Relaxed structures from a DFT study of these cases:
- In in place of one Al atom in the top plane of the Al/Ni-terminated NiAl(110) surface
- In in place of one Al atom 2.1 Å below the Al/Ni-terminated NiAl(110) surface
- In in place of one Al atom 4.2 Å below the Al/Ni-terminated NiAl(110) surface

They can include metastable forms, forms that only their symmetry keeps from distorting, and reference structures, such as a clean host or a free molecule. Many lattices were held, and may come from another functional. Learned potentials proposed many of the starting structures, and made any amorphous part.

A slab (35 Al, 1 In and 36 Ni atoms), relaxed in rev-vdW-DF2 with the first 24 atoms held:
72
Lattice="8.6358 0 0 -2.8786 8.1419 0 0 0 23.7" pbc="T T F"
Ni 0 0 5.5
Al 6.237 0.678 5.5
Ni 3.838 1.357 5.5
Al 1.439 2.035 5.5
Ni -0.96 2.714 5.5
Al 5.277 3.392 5.5
Ni 2.879 4.071 5.5
Al 0.48 4.75 5.5
Ni -1.919 5.428 5.5
Al 4.318 6.106 5.5
Ni 1.919 6.785 5.5
Al -0.48 7.463 5.5
Al 4.318 0 7.535
Ni 1.919 0.678 7.535
Al -0.48 1.357 7.535
Ni 5.757 2.035 7.535
Al 3.358 2.714 7.535
Ni 0.959 3.392 7.535
Al -1.439 4.071 7.535
Ni 4.798 4.75 7.535
Al 2.399 5.428 7.535
Ni 0 6.106 7.535
Al -2.399 6.785 7.535
Ni 3.838 7.463 7.535
Ni 0.002 -0.001 9.564
Al 6.238 0.677 9.567
Ni 3.838 1.357 9.564
Al 1.439 2.037 9.567
Ni 7.675 2.715 9.564
Al 5.277 3.394 9.568
Ni 2.878 4.072 9.563
Al 0.48 4.75 9.568
Ni -1.919 5.428 9.564
Al 4.318 6.107 9.568
Ni 1.921 6.783 9.563
Al -0.479 7.462 9.568
Ni 1.92 0.679 11.601
Al -0.479 1.357 11.597
Ni 5.756 2.035 11.601
Al 3.356 2.721 11.598
Ni 0.956 3.397 11.607
Al -1.439 4.071 11.601
Ni 4.798 4.755 11.608
Al 2.399 5.428 11.604
Ni 0 6.1 11.608
Al -2.398 6.784 11.601
Ni 3.842 7.459 11.607
Al 1.442 8.135 11.598
Al 6.235 0.681 13.631
Ni 3.838 1.357 13.6
Al 1.441 2.033 13.632
Ni -0.954 2.716 13.616
Al 5.278 3.39 13.631
Ni 2.879 4.068 13.614
Ni -1.919 5.428 13.623
Ni 1.919 6.787 13.614
Al -0.48 7.465 13.631
Ni 5.752 8.139 13.616
Al 0.489 4.754 13.664
Al 4.308 6.102 13.664
Ni 1.914 0.675 15.561
Ni 5.762 2.039 15.561
Ni 0.942 3.333 15.572
Ni 4.853 4.713 15.573
Ni -0.056 6.142 15.573
Ni 3.856 7.523 15.571
Al 4.307 0.03 15.744
Al 3.369 2.685 15.744
Al -0.48 1.357 15.762
Al -1.427 4.066 15.755
Al 6.225 6.79 15.755
In 2.399 5.429 16.219

A slab (35 Al, 1 In and 36 Ni atoms), relaxed in rev-vdW-DF2 with the first 24 atoms held:
72
Lattice="8.6358 0 0 -2.8786 8.1419 0 0 0 23.7" pbc="T T F"
Ni 0 0 5.5
Al 6.237 0.678 5.5
Ni 3.838 1.357 5.5
Al 1.439 2.035 5.5
Ni -0.96 2.714 5.5
Al 5.277 3.392 5.5
Ni 2.879 4.071 5.5
Al 0.48 4.75 5.5
Ni -1.919 5.428 5.5
Al 4.318 6.106 5.5
Ni 1.919 6.785 5.5
Al -0.48 7.463 5.5
Al 4.318 0 7.535
Ni 1.919 0.678 7.535
Al -0.48 1.357 7.535
Ni 5.757 2.035 7.535
Al 3.358 2.714 7.535
Ni 0.959 3.392 7.535
Al -1.439 4.071 7.535
Ni 4.798 4.75 7.535
Al 2.399 5.428 7.535
Ni 0 6.106 7.535
Al -2.399 6.785 7.535
Ni 3.838 7.463 7.535
Ni 0.01 0.005 9.561
Al 6.241 0.667 9.555
Ni 3.84 1.355 9.567
Al 1.442 2.039 9.573
Ni -0.958 2.71 9.569
Al 5.277 3.393 9.571
Ni 2.876 4.075 9.569
Al 0.477 4.746 9.573
Ni 6.714 5.43 9.567
Al 4.313 6.118 9.555
Ni 1.909 6.78 9.561
Al -0.48 7.464 9.569
Ni 5.779 1.97 11.548
Ni 4.775 4.815 11.548
Ni 1.926 0.678 11.61
Al -0.469 1.351 11.605
Al 3.351 2.713 11.602
Ni 0.959 3.393 11.62
Al -1.432 4.072 11.602
Al 2.387 5.434 11.605
Ni -0.008 6.107 11.61
Al -2.399 6.798 11.603
Ni 3.838 7.463 11.612
Al 1.439 8.129 11.603
Ni 0.008 0.007 13.642
Ni 3.811 1.267 13.641
Ni -0.872 2.661 13.644
Ni 2.791 4.124 13.644
Ni -1.893 5.518 13.642
Ni 1.91 6.778 13.642
Al 6.248 0.65 13.671
Al 1.471 2.033 13.661
In 5.277 3.393 13.683
Al 0.448 4.752 13.661
Al 4.307 6.135 13.671
Al -0.48 7.464 13.662
Ni 1.93 0.683 15.604
Ni 0.959 3.393 15.597
Ni -0.011 6.102 15.604
Ni 3.838 7.464 15.626
Ni 5.795 1.931 15.697
Ni 4.759 4.855 15.697
Al -0.453 1.35 15.817
Al 3.35 2.714 15.836
Al -1.432 4.071 15.836
Al 2.372 5.436 15.817
Al -2.389 6.809 15.821
Al 1.428 8.119 15.82

A slab (35 Al, 1 In and 36 Ni atoms), relaxed in rev-vdW-DF2 with the first 24 atoms held:
72
Lattice="8.6358 0 0 -2.8786 8.1419 0 0 0 23.7" pbc="T T F"
Ni 0 0 5.5
Al 6.237 0.678 5.5
Ni 3.838 1.357 5.5
Al 1.439 2.035 5.5
Ni -0.96 2.714 5.5
Al 5.277 3.392 5.5
Ni 2.879 4.071 5.5
Al 0.48 4.75 5.5
Ni -1.919 5.428 5.5
Al 4.318 6.106 5.5
Ni 1.919 6.785 5.5
Al -0.48 7.463 5.5
Al 4.318 0 7.535
Ni 1.919 0.678 7.535
Al -0.48 1.357 7.535
Ni 5.757 2.035 7.535
Al 3.358 2.714 7.535
Ni 0.959 3.392 7.535
Al -1.439 4.071 7.535
Ni 4.798 4.75 7.535
Al 2.399 5.428 7.535
Ni 0 6.106 7.535
Al -2.399 6.785 7.535
Ni 3.838 7.463 7.535
Ni 3.863 1.296 9.505
Ni 2.854 4.132 9.505
Al 6.25 0.673 9.578
Al 1.431 2.033 9.57
Ni -0.959 2.714 9.577
Al 5.286 3.395 9.571
Al 0.467 4.755 9.578
Ni 6.709 5.43 9.565
Al 4.319 6.115 9.577
Ni 1.919 6.785 9.569
Al -0.481 7.454 9.577
Ni -2.871 8.14 9.565
Ni 1.887 0.585 11.64
Al -0.451 1.35 11.623
Ni 5.853 1.985 11.636
In 3.359 2.715 11.632
Ni 0.864 3.443 11.636
Al 7.168 4.078 11.623
Ni 4.83 4.844 11.64
Al 2.387 5.454 11.628
Ni -0.005 6.104 11.634
Al -2.399 6.785 11.623
Ni 3.844 7.467 11.634
Al 1.451 8.117 11.627
Ni 0.01 0 13.666
Al 6.252 0.671 13.686
Ni 3.864 1.282 13.744
Al 1.432 2.034 13.695
Ni -0.96 2.714 13.652
Al 5.284 3.394 13.695
Ni 2.852 4.146 13.744
Al 0.464 4.757 13.686
Ni 6.707 5.428 13.666
Al 4.319 6.122 13.69
Ni 1.919 6.785 13.668
Al -0.482 7.448 13.69
Ni 1.922 0.672 15.619
Ni 5.762 2.027 15.615
Ni 0.955 3.401 15.616
Ni 4.794 4.756 15.619
Ni -0.01 6.1 15.624
Ni 3.847 7.47 15.624
Al -0.475 1.362 15.816
Al 3.358 2.714 15.809
Al 7.191 4.066 15.816
Al 2.393 5.444 15.845
Al -2.399 6.785 15.822
Al 1.444 8.126 15.845
